Relaxed crystal structures

Sc4ZrN5 (Immm), relaxed in LDA:
{"group": "Immm", "cell": {"a": 3.145, "b": 4.442, "c": 15.723}, "sites": [["Sc", "4i", 0, 0, 0.2013], ["Sc", "4i", 0, 0, 0.3977], ["Zr", "2a", 0, 0, 0], ["N", "2d", 0.5, 0, 0.5], ["N", "4j", 0.5, 0, 0.0999], ["N", "4j", 0.5, 0, 0.3]]}
